Relaxed structures: AgCd on amorphous SiO2

The learned potential PET-MAD made the oxide and the electrode by melting and quenching. DFT then relaxed the atoms toward forces of 0.1 eV/Å.

A periodic stack of oxide and electrode (Ag32Cd31O68Si34), relaxed in r2SCAN:
165
Lattice="10.5 0 0 0 10.5 0 0 0 26.5283" pbc="T T T"
Si 5.923 1.486 0.075
Si 2.779 7.704 0.157
O 7.054 8.096 0.213
O 2.306 6.153 0.291
O 4.503 2.167 0.387
Si 5.584 8.835 0.371
O 9.53 9.244 0.399
O 8.843 3.591 0.584
Si 3.293 2.965 1.093
Si 8.434 8.294 1.087
O 6.997 1.789 1.236
O 2.38 8.672 1.4
O 9.24 6.95 1.593
Si 8.354 2.507 1.751
O 2.307 1.992 1.916
O 5.228 8.956 1.933
O 9.452 1.351 2.124
O 3.906 4.06 2.133
O 7.893 8.982 2.436
Si 2.113 9.258 2.913
O 0.539 9.763 2.905
Si 6.383 9.122 3.012
Si 9.523 6.586 3.144
O 7.967 3.205 3.177
Si 10.118 0.54 3.396
O 2.897 0.088 3.482
Si 2.274 1.613 3.493
O 0.2 5.497 3.623
O 6.374 0.08 3.676
Si 4.053 4.03 3.755
O 8.134 6.122 3.846
O 2.683 8.038 3.84
O 0.744 1.543 4.048
O 6.101 7.924 4.025
O 5.556 3.634 4.167
O 10.17 7.7 4.21
O 3.091 2.794 4.276
O 3.726 5.524 4.324
O 8.946 0.152 4.481
Si 7.063 3.21 4.536
Si 3.239 6.963 4.928
Si 7.371 0.254 4.956
Si 0.357 6.425 5.027
O 7.116 1.802 5.363
Si 8.098 5.833 5.458
O 7.637 4.294 5.605
Si 6.06 8.025 5.63
O 1.812 6.579 5.704
O 4.442 7.634 5.858
O 6.803 9.512 5.933
O 9.645 5.964 6.052
O 7.05 6.848 6.18
Cd 10.482 2.379 7.896
Cd 2.791 1.933 8.002
Ag 5.486 1.111 8.367
Cd 7.668 3.023 8.361
Cd 0.764 10.165 8.42
Ag 8.463 0.27 8.456
Cd 3.57 9.468 8.457
Cd 4.931 3.926 8.6
Cd 2.199 4.884 8.61
Cd 9.824 5.176 8.706
Cd 6.307 8.97 9.341
Ag 1.519 7.662 9.544
Cd 7.031 5.692 9.633
Ag 4.293 6.817 9.58
Cd 9.118 7.956 9.631
Ag 6.966 1.07 10.768
Ag 9.918 0.365 10.978
Ag 1.448 2.529 11.125
Cd 9.095 3.222 11.145
Cd 4.206 1.657 11.184
Ag 0.779 5.455 11.174
Ag 2.175 10.141 11.293
Cd 3.595 4.54 11.411
Ag 6.353 3.761 11.869
Ag 4.937 9.477 11.874
Ag 8.553 5.949 12.101
Cd 5.758 6.641 12.118
Ag 0.065 8.269 12.098
Cd 7.727 8.91 12.11
Cd 2.787 7.416 12.157
Ag 8.238 1.117 13.193
Ag 0.171 3.9 13.398
Ag 0.735 0.942 13.47
Ag 3.626 0.357 13.996
Cd 5.903 2.247 14.37
Cd 2.709 3.075 14.528
Ag 7.93 4.376 14.538
Ag 5.07 4.992 14.48
Cd 10.095 6.689 14.469
Ag 4.418 7.839 14.513
Ag 2.333 5.926 14.602
Ag 7.275 7.177 14.634
Ag 1.639 8.79 14.572
Ag 6.336 9.9 14.571
Cd 9.263 9.523 14.971
Cd 9.437 2.117 15.447
Cd 1.575 0.795 16.137
Ag 0.153 4.508 16.079
Ag 3.89 9.734 16.608
Cd 4.334 2.158 16.996
Ag 7.213 2.828 17.135
Ag 8.104 5.719 17.124
Ag 5.956 7.774 17.057
Ag 2.696 4.547 17.157
Cd 6.539 0.022 17.538
Cd 5.407 5.027 17.606
Ag 1.062 9.085 17.719
Ag 8.655 8.455 17.781
Cd 3.222 7.267 17.865
Cd 9.39 0.657 17.96
Cd 0.306 6.452 18.07
Cd 0.988 2.654 18.366
Cd 9.054 3.934 19.098
O 3.848 9.924 20.364
O 3.867 2.276 20.525
O 5.168 4.768 20.541
O 8.385 0.633 20.672
O 5.533 7.527 20.695
O 10.482 9.327 20.837
O 6.34 2.487 21.108
Si 5.042 9.049 21.093
Si 3.477 0.828 21.162
Si 4.93 3.299 21.245
O 6.141 10.264 21.158
O 1.869 0.791 21.317
Si 7.036 1.091 21.48
Si 5.455 6.084 21.501
Si 9.135 9.974 21.537
Si 0.908 10.162 21.933
O 8.066 8.932 22.184
O 6.757 5.619 22.431
O 4.174 6.145 22.512
O 4.24 0.83 22.628
O 4.483 8.78 22.599
O 10.07 0.277 22.655
O 4.39 3.602 22.764
O 7.589 1.317 22.997
O 1.709 9.246 22.983
Si 4.107 4.968 23.636
Si 4.633 10.052 23.581
Si 7.462 8.832 23.71
O 6.216 9.888 24.012
Si 6.819 5.832 24.088
O 6.799 7.441 24.109
O 2.685 5.036 24.407
Si 7.94 1.832 24.485
O 8.937 3.107 24.466
O 8.844 8.974 24.527
O 5.404 5.2 24.627
Si 1.954 9.489 24.565
O 3.464 10.114 24.72
O 8.057 5.354 25.054
O 6.514 2.113 25.221
O 0.698 10.322 25.178
O 1.958 8.097 25.347
O 8.733 0.814 25.466
Si 9.637 9.991 25.498
Si 9.159 4.243 25.612
O 0.197 4.842 25.598
Si 1.832 4.948 25.809
O 4.374 7.923 26.321
O 5.704 10.386 26.45
O 2.349 3.594 26.492

A periodic stack of oxide and electrode (Ag32Cd31O68Si34), relaxed in r2SCAN:
165
Lattice="10.5 0 0 0 10.5 0 0 0 27.2764" pbc="T T T"
O 1.065 6.039 0.048
O 3.205 0.103 0.196
O 2.283 3.707 0.676
O 4.851 8.621 0.962
O 9.64 7.675 1.139
Si 6.263 7.858 1.102
Si 0.129 6.408 1.329
O 7.405 8.945 1.437
Si 3.818 9.775 1.41
O 9.795 5.026 1.539
O 1.284 1.448 1.96
O 9.629 10.217 1.988
Si 2.034 2.91 2.086
Si 8.882 8.782 2.067
O 2.561 8.977 2.053
O 4.57 0.382 2.326
O 6.118 6.722 2.287
O 9.492 2.432 2.434
Si 10.338 1.031 2.623
O 1.025 6.859 2.619
Si 9.978 3.956 2.747
O 3.414 2.658 2.876
O 1.08 3.833 3.023
O 3.558 6.665 2.992
Si 2.316 7.721 3.043
Si 4.146 1.368 3.522
Si 5.045 7.064 3.45
O 8.66 8.221 3.582
O 5.168 8.701 3.738
O 9.252 4.705 3.949
O 0.083 0.568 4.178
O 5.42 1.986 4.324
O 3.227 0.511 4.539
O 2.223 8.412 4.507
O 8.148 2.032 4.604
Si 6.673 2.642 5.031
O 6.859 4.279 4.962
O 5.315 6.761 5.058
Si 8.431 8.105 5.188
Si 8.371 4.907 5.267
Si 5.438 8.415 5.345
Si 2.8 9.678 5.364
O 8.434 6.506 5.613
O 6.987 8.725 5.71
Si 10.477 10.443 5.675
O 9.592 9.072 5.806
O 4.195 9.15 6.115
Si 8.653 2.239 6.179
O 1.489 10.149 6.225
O 9.06 3.833 6.346
O 9.739 1.123 6.575
O 7.021 2.168 6.62
Cd 4.721 5.438 7.587
Cd 2.766 3.206 8.204
Cd 0.663 5.329 8.286
Cd 5.642 2.932 8.412
Ag 2.681 7.143 8.363
Cd 0.161 8.195 9.081
Cd 7.184 5.387 9.18
Cd 9.22 3.23 9.544
Ag 1.133 1.055 9.75
Cd 8.968 10.47 9.672
Ag 5.12 7.308 9.809
Cd 2.938 9.375 9.932
Ag 3.985 1.499 10.126
Cd 5.876 9.946 10.084
Ag 7.846 7.929 10.314
Ag 6.961 1.95 10.601
Ag 1.208 3.663 10.704
Cd 3.303 5.407 10.65
Ag 9.646 5.846 10.658
Ag 9.858 1.737 11.908
Ag 4.847 3.45 12.156
Ag 7.042 5.504 12.163
Ag 7.941 10.243 12.411
Cd 2.322 1.394 12.454
Cd 0.417 9.676 12.469
Cd 1.249 6.867 12.585
Ag 6.003 8.229 12.576
Ag 5.213 0.676 12.793
Ag 9.003 7.648 12.823
Ag 3.222 9.027 12.807
Cd 9.777 4.349 12.996
Ag 4.25 6.183 13.134
Cd 7.463 2.557 13.207
Ag 2.247 4.151 13.271
Ag 5.93 4.31 14.731
Cd 9.424 0.809 14.845
Ag 3.836 2.221 14.884
Ag 1.791 0.046 15.114
Ag 8.2 6.266 15.107
Cd 7.449 9.107 15.216
Ag 0.551 5.596 15.291
Ag 2.628 7.643 15.291
Cd 4.606 9.823 15.391
Cd 10.321 8.371 15.486
Cd 1.068 2.773 15.622
Ag 8.755 3.55 15.585
Ag 5.517 7.069 15.566
Ag 6.55 1.443 15.68
Cd 3.394 4.959 15.802
Cd 6.551 4.558 17.46
Cd 3.114 1.284 17.593
Cd 0.203 0.446 17.688
Ag 9.253 5.513 17.688
Ag 2.256 9.023 17.747
Ag 4.228 6.85 18.075
Cd 8.742 2.549 18.164
Cd 1.464 6.248 18.16
Cd 7.745 10.267 18.201
Ag 9.857 8.223 18.314
Ag 5.776 1.865 18.401
Cd 7.086 7.378 18.453
Cd 3.799 3.966 18.56
Cd 4.933 9.528 18.686
O 10.359 3.077 20.195
O 2.17 1.964 20.961
O 5.781 5.442 21.129
O 4.64 0.706 21.168
Si 0.584 1.991 21.244
O 10.484 0.487 21.324
O 10.199 8.204 21.352
Si 9.9 4.034 21.484
O 8.283 4.088 21.478
Si 3.61 1.924 21.663
O 4.324 3.35 21.741
O 10.445 5.544 21.751
Si 7.217 5.23 21.925
O 8.063 6.609 21.97
Si 9.66 6.901 22.179
Si 10.353 9.619 22.182
Si 4.971 4.681 22.371
O 0.163 2.984 22.505
Si 4.549 0.04 22.674
O 3.817 9.1 22.761
O 1.184 9.467 23.096
O 8.975 9.63 23.077
O 3.484 1.23 23.155
O 6.392 4.599 23.229
O 3.815 5.377 23.23
O 5.914 0.118 23.531
O 9.795 7.298 23.778
Si 2.533 8.896 23.767
O 2.412 7.338 24.175
Si 8.831 8.526 24.291
O 7.389 7.819 24.512
O 10.03 1.436 24.567
Si 3.487 6.195 24.591
O 4.868 6.924 25.043
O 2.878 9.732 25.091
Si 6.009 0.296 25.155
O 7.471 0.9 25.546
Si 9.075 0.593 25.64
O 4.712 1.15 25.641
Si 6.143 7.769 25.55
O 9.235 9.453 25.581
O 2.862 5.178 25.702
O 1.999 1.612 25.754
Si 0.457 2.088 25.791
O 5.796 9.331 25.8
Si 3.205 0.559 25.945
O 0.582 3.705 25.986
Si 1.703 4.653 26.735
O 9.93 1.308 26.877
O 6.589 7.133 26.973

A periodic stack of oxide and electrode (Ag32Cd31O68Si34), relaxed in r2SCAN:
165
Lattice="10.5 0 0 0 10.5 0 0 0 27.6429" pbc="T T T"
Si 2.274 5.803 0.006
O 0.006 2.556 0.115
Si 0.966 10.027 0.204
Si 10.168 7.202 0.45
O 0.733 5.976 0.511
O 0.45 8.585 0.665
O 3.14 4.976 1.124
O 5.604 8.705 1.07
Si 3.184 3.339 1.274
O 0.92 0.524 1.471
Si 0.473 2.083 1.608
O 9.005 7.163 1.558
O 1.784 2.939 1.988
O 4.387 2.648 2.081
O 6.209 0.647 2.158
Si 6.037 9.522 2.394
O 9.766 2.268 2.676
O 7.476 8.909 2.926
Si 5.492 1.877 2.975
Si 8.609 7.73 3.016
O 4.71 9.316 3.327
O 6.415 3.097 3.524
O 7.969 6.477 3.801
O 10.034 8.061 3.795
O 2.44 0.447 4.116
Si 9.635 2.742 4.237
O 9.656 4.378 4.224
O 4.937 1.119 4.311
Si 3.937 10.327 4.354
O 4.04 5.251 4.708
O 1.544 6.293 4.835
O 0.417 2.103 4.949
O 2.976 2.819 4.893
Si 8.704 5.522 4.874
O 8.244 2.352 5.055
Si 6.889 3.317 5.074
Si 0.341 7.403 5.07
Si 1.939 1.587 5.226
Si 3.985 3.835 5.589
O 7.467 4.756 5.578
Si 2.896 5.939 5.673
O 3.782 9.503 5.721
O 9.647 6.505 5.798
O 5.474 3.254 5.941
O 1.101 8.591 5.864
O 3.252 7.23 6.574
Si 2.587 8.805 6.62
O 2.039 1.105 6.728
O 3.026 4.629 6.733
Cd 0.561 1.683 8.284
Cd 4.793 7.525 8.437
Cd 8.626 6.499 8.486
Cd 9.884 9.323 8.808
Cd 2.452 9.808 8.9
Ag 8.33 1.249 8.972
Ag 6.914 3.761 9.101
Cd 1.99 4.415 9.103
Ag 9.692 3.944 9.198
Ag 7.087 9.108 9.348
Cd 5.516 1.299 9.748
Ag 0.609 6.858 9.804
Ag 6.445 6.306 10.162
Ag 2.569 1.354 10.732
Cd 4.456 3.886 10.702
Ag 3.33 6.482 10.727
Ag 4.542 9.217 10.71
Ag 1.724 8.922 11.531
Ag 8.953 5.737 11.634
Ag 9.395 8.566 11.642
Ag 7.474 0.231 11.669
Cd 8.313 2.973 11.698
Ag 0.754 3.443 11.667
Cd 0.022 0.677 12.229
Cd 6.661 8.06 12.413
Ag 6.36 5.268 12.707
Cd 1.111 6.259 12.655
Ag 5.661 2.542 12.859
Cd 4.815 10.427 13.176
Ag 3.632 4.917 13.328
Ag 3.741 7.798 13.264
Cd 2.796 2.208 13.432
Ag 9.735 4.184 14.023
Ag 8.095 1.517 14.115
Ag 1.938 9.861 14.193
Ag 9.554 9.498 14.377
Cd 8.604 6.74 14.5
Cd 0.21 1.484 15.138
Cd 6.986 3.986 15.1
Cd 6.857 9.184 15.161
Cd 5.517 6.476 15.264
Ag 1.617 3.892 15.499
Cd 5.598 1.419 15.604
Cd 2.575 6.557 15.613
Cd 4.005 9.128 16.046
Ag 4.312 3.911 16.087
Ag 2.857 1.298 16.186
Ag 0.009 5.896 16.599
Ag 9.271 3.282 16.735
Ag 7.971 0.561 16.937
Ag 9.008 8.289 16.96
Cd 7.811 5.65 17.603
Ag 6.128 7.92 17.702
Cd 0.055 0.048 17.785
Cd 6.722 2.924 18.057
Cd 1.118 2.816 18.222
Ag 2.401 5.358 18.215
Cd 5.425 0.102 18.434
Cd 1.039 7.943 18.368
Ag 2.645 0.014 18.768
Cd 3.887 2.7 18.817
Cd 5.171 5.386 18.821
Cd 3.765 7.947 19.228
O 7.343 1.942 20.396
O 9.76 2.942 20.739
O 9.777 0.272 20.85
Si 8.868 1.617 21.049
O 10.299 8.03 21.145
O 0.428 5.351 21.383
O 5.557 0.547 21.73
Si 6.629 1.761 21.907
Si 10.221 3.969 21.9
Si 10.009 9.485 21.862
Si 0.397 6.825 22.094
O 8.152 1.528 22.526
O 1.864 7.327 22.588
O 8.577 9.328 22.577
O 3.497 9.424 22.673
O 8.931 4.42 22.809
O 5.919 2.803 22.945
O 0.669 3.081 22.885
O 0.802 9.694 22.863
Si 4.826 10.282 22.988
Si 2.122 8.787 23.279
O 9.937 6.714 23.409
O 6.032 9.349 23.535
Si 7.625 9.399 23.864
O 4.393 0.963 24.023
Si 9.315 5.368 24.086
Si 5.204 2.343 24.354
Si 0.517 3.128 24.503
O 7.957 0.201 24.744
O 7.943 8.122 24.733
O 0.033 4.636 24.872
O 2.289 8.594 24.885
O 4.289 3.52 24.955
O 9.912 2.144 25.125
O 8.078 5.63 25.089
O 1.896 2.676 25.17
O 6.217 1.967 25.548
Si 8.02 7.049 25.893
Si 7.218 0.812 26.039
Si 3.027 3.488 25.97
O 4.592 8.679 26.176
O 2.465 4.967 26.27
Si 3.001 8.588 26.352
Si 9.82 1.601 26.64
O 10.496 0.131 26.699
O 9.426 7.182 26.663
O 6.614 10.06 26.825
O 6.752 7.314 26.852
O 8.265 1.511 27.031
Si 5.888 8.667 27.136
O 2.445 9.846 27.21
O 2.782 7.274 27.263
O 3.319 2.765 27.388

A periodic stack of oxide and electrode (Ag32Cd31O68Si34), relaxed in r2SCAN:
165
Lattice="10.5 0 0 0 10.5 0 0 0 26.6931" pbc="T T T"
Si 2.076 1.993 0.03
O 4.124 8.464 0.078
Si 8.072 3.796 0.195
O 6.784 4.761 0.218
O 0.694 2.51 0.701
Si 5.292 5.133 0.708
O 9.407 4.51 0.76
O 8.75 8.531 0.872
O 3.289 1.943 1.057
O 7.848 2.491 1.118
O 1.431 4.959 1.338
Si 0.23 3.876 1.435
O 5.255 6.548 1.501
Si 4.177 7.757 1.555
O 4.792 3.988 1.716
O 2.724 7.173 1.942
O 5.654 1.494 2.027
Si 4.375 2.485 2.107
O 0.095 7.058 2.181
Si 9.689 8.389 2.174
O 0.191 9.66 2.228
Si 1.487 6.243 2.336
Si 7.141 1.953 2.465
O 4.582 8.842 2.666
O 10.465 3.631 3.023
O 8.071 0.798 3.129
O 1.648 1.12 3.231
O 8.711 8.451 3.465
O 3.783 2.532 3.61
O 6.93 3.102 3.615
Si 0.836 10.27 3.568
O 8.072 5.899 3.739
O 1.576 5.578 3.826
Si 5.064 8.948 4.206
Si 0.713 4.279 4.321
Si 7.799 7.43 4.3
O 1.733 9.191 4.344
Si 2.522 1.886 4.38
O 6.276 7.885 4.412
O 5.552 10.457 4.498
O 10.201 0.151 4.645
Si 8.728 0.711 4.631
O 1.645 3.132 5.003
O 8.749 2.226 5.23
Si 7.294 2.958 5.195
Si 8.583 5.448 5.25
O 10.071 4.837 5.34
O 3.937 8.653 5.322
O 2.926 0.755 5.465
O 7.812 10.35 5.649
Si 2.625 9.593 5.696
O 8.381 6.996 5.81
Si 6.26 0.346 5.922
O 7.489 4.415 5.865
O 6.252 1.998 5.979
O 5.708 10.107 7.202
Cd 6.663 7.95 7.986
Cd 1.582 9.603 8.034
Cd 4.656 5.687 8.057
Ag 2.305 3.827 8.184
Cd 10.339 1.766 8.445
Cd 10.178 4.746 8.615
Ag 9.204 9.692 8.745
Ag 7.447 1.56 8.95
Cd 7.314 4.48 8.899
Cd 4.561 0.32 8.953
Cd 2.032 6.623 9.103
Ag 4.777 3.137 9.355
Ag 8.734 7.01 9.737
Ag 4.447 8 9.811
Ag 2.285 1.53 9.919
Ag 6.89 9.425 10.382
Cd 0.704 8.854 10.661
Ag 2.369 4.36 10.953
Ag 10.323 3.143 11.164
Cd 8.939 0.659 11.316
Cd 6.48 2.434 11.47
Ag 7.989 5.134 11.776
Cd 0.226 6.014 11.776
Cd 5.016 4.881 11.854
Ag 2.992 6.939 12.03
Cd 3.759 9.842 12.02
Cd 5.894 7.64 12.339
Ag 3.67 2.312 12.396
Ag 8.754 8.048 12.393
Cd 1.152 0.926 12.528
Ag 6.645 10.462 12.993
Ag 8.528 2.758 13.387
Ag 1.144 8.616 13.402
Ag 1.177 3.747 13.598
Ag 9.409 10.312 14.003
Ag 6.535 5.426 14.327
Ag 5.727 2.481 14.394
Ag 9.417 5.379 14.429
Ag 3.764 4.486 14.562
Cd 4.262 7.445 14.86
Ag 7.099 8.332 14.931
Cd 2.719 1.711 15.049
Cd 1.585 6.237 15.038
Ag 4.795 10.252 15.067
Cd 10.337 1.983 15.431
Cd 9.853 8.1 15.667
Cd 7.441 0.629 15.832
Ag 2.226 9.397 15.866
Ag 7.832 3.501 16.082
Cd 5.415 5.04 17.035
Ag 8.063 6.115 16.969
Cd 4.829 1.89 17.18
Cd 2.547 4.119 17.305
Ag 3.216 7.053 17.549
Ag 1.553 1.333 17.674
Cd 10.145 3.68 17.847
Ag 0.349 6.4 17.764
Cd 9.3 0.756 18.123
Cd 3.75 9.866 18.323
Cd 5.936 7.544 18.411
Ag 8.7 8.445 18.352
Cd 0.997 9.072 18.535
Cd 6.56 10.351 18.518
O 5.579 3.677 19.71
O 8.143 2.86 20.64
O 3.263 1.98 20.691
O 0.464 3.049 20.796
Si 4.377 3.229 20.796
Si 6.749 3.695 20.924
O 3.09 4.275 21.017
Si 2.049 2.995 21.276
O 9.771 0.811 21.413
Si 9.544 2.422 21.405
O 7.162 5.201 21.365
O 0.692 8.976 21.416
O 9.262 6.811 21.504
O 5.582 3.076 21.949
Si 10.301 7.818 22.224
Si 10.442 10.177 22.337
Si 8.014 6.161 22.352
O 1.884 2.676 22.851
O 9.242 2.828 22.926
O 7.154 7.382 22.984
O 9.444 9.033 22.968
O 0.682 6.955 23.271
O 0.766 0.316 23.578
O 8.609 5.292 23.576
O 2.897 4.795 23.856
Si 9.271 3.918 24.112
Si 1.843 3.611 24.156
Si 6.782 8.189 24.337
O 5.42 9.139 24.285
O 3.761 7.157 24.426
O 0.333 4.126 24.458
Si 0.88 7.306 24.856
O 1.616 8.745 24.935
Si 3.213 5.793 25.072
O 7.89 9.056 25.076
Si 0.975 10.211 25.091
Si 4.727 8.073 25.327
O 8.409 3.373 25.354
O 2.431 2.952 25.484
O 6.128 7.193 25.471
O 9.927 7.438 25.543
O 1.755 6.226 25.661
O 10.064 10.09 25.859
O 1.937 0.548 26.039
Si 9.14 8.779 26.023
O 4.216 5.213 26.181

A periodic stack of oxide and electrode (Ag32Cd31O68Si34), relaxed in r2SCAN:
165
Lattice="10.5 0 0 0 10.5 0 0 0 27.3247" pbc="T T T"
Si 0.522 5.754 0.108
O 1.167 1.476 0.259
Si 0.213 2.805 0.428
O 7.208 9.418 0.5
O 4.453 7.791 0.633
O 0.719 4.29 0.79
O 0.703 9.41 0.775
O 0.1 6.861 1.218
Si 5.371 4.817 1.291
O 6.611 5.936 1.417
O 3.896 5.448 1.528
O 9.602 2.502 1.583
Si 0.808 8.187 1.846
Si 3.787 7.047 1.906
Si 7.224 9.797 2.04
O 5.938 0.313 2.144
O 2.323 7.695 2.16
O 8.705 10.394 2.373
O 5.958 4.014 2.619
O 8.621 4.651 2.781
Si 7.113 5.203 2.816
Si 9.346 3.235 3.007
O 6.98 8.563 3.054
O 4.659 7.189 3.241
O 0.068 8.746 3.199
Si 5.171 0.474 3.542
Si 9.823 10.161 3.538
O 0.504 0.804 3.717
O 3.949 1.523 3.752
O 0.275 3.41 3.777
O 8.433 2.335 4.005
Si 6.051 7.585 3.975
O 6.927 6.189 4.067
O 4.623 9.578 4.15
O 6.347 0.955 4.555
Si 0.692 2.132 4.687
O 8.95 10.348 4.928
Si 8.64 1.419 5.344
Si 3.481 1.557 5.337
O 2.119 2.411 5.362
O 5.83 8.025 5.521
Si 4.48 9.266 5.834
O 3.226 0.068 5.926
O 10.101 1.949 5.91
Si 6.048 1.165 6.143
O 4.754 2.172 6.208
O 7.555 1.649 6.547
O 5.632 10.212 6.715
Cd 7.504 8.255 7.155
Cd 3.406 7.449 7.414
Cd 10.425 8.557 7.691
Cd 9.13 5.882 7.9
Ag 2.439 10.021 8.221
Cd 0.039 1.15 8.331
Cd 2.975 4.742 8.427
Cd 5.897 5.843 8.35
Ag 0.295 3.833 9.238
Ag 7.893 3.822 9.329
Ag 8.461 9.8 9.329
Ag 1.051 6.679 9.465
Cd 2.632 2.02 9.555
Cd 5.887 8.583 9.704
Cd 5.121 3.437 9.929
Cd 6.362 0.875 10.304
Ag 3.733 6.927 10.345
Ag 0.74 9.465 10.398
Ag 9.162 1.796 10.714
Cd 3.648 10.028 11.091
Cd 7.058 5.862 11.212
Ag 9.499 7.345 11.301
Cd 1.886 4.691 11.612
Ag 9.489 4.413 11.806
Ag 6.855 2.938 12.159
Ag 1.732 7.534 12.237
Cd 1.215 1.178 12.26
Ag 3.912 2.277 12.306
Cd 9.012 10.044 12.261
Ag 4.686 5.066 12.421
Ag 4.559 7.932 12.861
Ag 5.925 0.071 12.99
Ag 7.358 7.899 13.207
Ag 9.29 2.132 13.628
Ag 10.149 8.175 14.058
Ag 1.661 3.096 14.308
Cd 10.403 5.373 14.429
Ag 2.725 5.861 14.423
Cd 7.62 4.274 14.582
Cd 3.55 0.867 14.845
Cd 2.427 8.644 14.809
Cd 4.464 3.676 14.87
Ag 5.589 6.318 14.983
Ag 8.181 10.159 15.006
Ag 0.574 0.376 15.082
Ag 6.311 1.631 15.325
Ag 5.398 9.169 15.439
Cd 8.108 7.378 15.932
Ag 9.981 2.917 16.303
Ag 0.268 8.265 16.817
Cd 1.341 5.093 17.004
Ag 6.273 3.911 17.063
Cd 3.422 7.192 17.113
Ag 2.641 10.139 17.26
Ag 1.927 2.369 17.685
Cd 8.764 5.201 17.712
Cd 7.704 1.393 17.861
Ag 6.213 6.684 17.947
Cd 10.395 0.31 18.017
Cd 4.693 1.671 18.044
Cd 3.916 4.581 18.324
Cd 8.247 8.851 18.534
Cd 5.285 9.314 18.494
O 8.715 3.982 19.974
O 0.569 5.328 20.348
O 0.669 2.591 20.41
Si 10.262 3.923 20.631
O 1.837 0.155 21.358
O 1.836 7.784 21.379
Si 8.091 4.309 21.517
Si 0.932 1.513 21.636
O 7.993 5.919 21.643
Si 1.263 6.229 21.57
O 8.945 8.341 21.655
O 9.935 0.794 21.779
O 6.755 3.59 22.049
O 9.558 3.852 22.149
O 2.395 5.164 22.074
Si 1.713 9.231 22.201
Si 9.4 9.809 22.296
Si 8.988 6.909 22.472
O 0.026 6.415 22.576
O 1.685 2.546 22.734
O 4.191 3.343 22.88
O 0.278 9.291 23.001
O 7.983 10.144 22.968
Si 2.651 3.872 23.059
Si 5.75 3.053 23.243
O 2.756 9.388 23.425
O 6.081 1.464 23.458
Si 7.366 0.66 24.038
O 8.508 6.784 24.007
O 8.562 1.706 24.41
O 2.425 4.606 24.524
O 6.072 3.8 24.624
O 1.858 7.364 24.692
Si 2.298 8.94 24.924
Si 2.575 6.026 25.329
O 7.086 10.294 25.37
O 4.134 6.402 25.581
Si 8.638 6.484 25.596
O 1.231 9.963 25.628
O 6.056 8.02 25.884
O 3.602 8.982 25.861
Si 8.875 1.921 25.98
O 7.54 5.367 26.027
Si 6.691 3.991 26.102
O 10.022 5.863 26.165
O 8.557 8 26.186
O 10.057 2.975 26.268
Si 7.272 8.978 26.308
Si 4.559 7.776 26.352
O 9.48 0.508 26.612
O 7.531 2.656 26.552
O 1.993 5.999 26.831
Si 0.538 0.067 26.982
O 5.482 4.095 27.182
